Relaxed surfaces of ClAgIr2P2 (I4/mmm)

Miller indices refer to the conventional cell with roughly a = 3.9 Å, c = 15.3 Å. A slab's termination, or an adsorbate's site, needn't be the most stable one. Unless it was free, the lattice is the bulk crystal's, which may come from another functional.

A (001) slab (1 Ag, 1 Cl, 2 Ir and 2 P atoms), relaxed in RPBE with the first atom held:
6
Lattice="3.949 0 0 0 3.949 0 0 0 19.6911" pbc="T T F"
P 1.974 1.974 9.779
P 0 0 7.194
Ir 1.974 0 8.487
Ir 0 1.974 8.487
Ag 1.974 1.974 12.316
Cl 0 0 12.834

A (001) slab with H added as an adsorbate (2 Ag, 2 Cl, 1 H, 4 Ir and 4 P atoms), relaxed in RPBE with the first 4 atoms held:
13
Lattice="3.949 3.949 0 -3.949 3.949 0 0 0 19.6911" pbc="T T F"
Cl 0 0 5.607
Cl 0 3.949 5.607
Ag -1.974 1.974 6.126
Ag 1.974 1.974 6.126
P -1.974 1.974 8.657
P 1.974 1.974 8.657
Ir 0 1.994 9.955
Ir -1.955 3.949 9.955
Ir 1.955 3.949 9.955
Ir 0 5.904 9.955
P 0 0 11.107
P 0 3.949 11.305
H 0 0 12.53
